Relaxed structures: Ni3Al with Pt on 3 of 15 Ni sites

The cell and atoms relaxed within their starting symmetry. The learned potential PET-MAD chose the sites of any additives.

The crystal (Al5Ni12Pt3), relaxed in r2SCAN:
{"group": "C2/m", "cell": {"a": 15.469, "b": 5.086, "c": 6.26, "beta": 106.55}, "sites": [["Al", "2c", 0, 0, 0.5], ["Al", "4i", 0.102, 0.5, 0.9026], ["Al", "4i", 0.2013, 0, 0.3026], ["Ni", "4e", 0.25, 0.25, 0], ["Ni", "4i", 0.2009, 0.5, 0.2984], ["Ni", "8j", 0.0536, 0.2536, 0.2003], ["Ni", "8j", 0.1551, 0.2509, 0.5936], ["Pt", "2d", 0, 0.5, 0.5], ["Pt", "4i", 0.1005, 0, 0.8954]]}
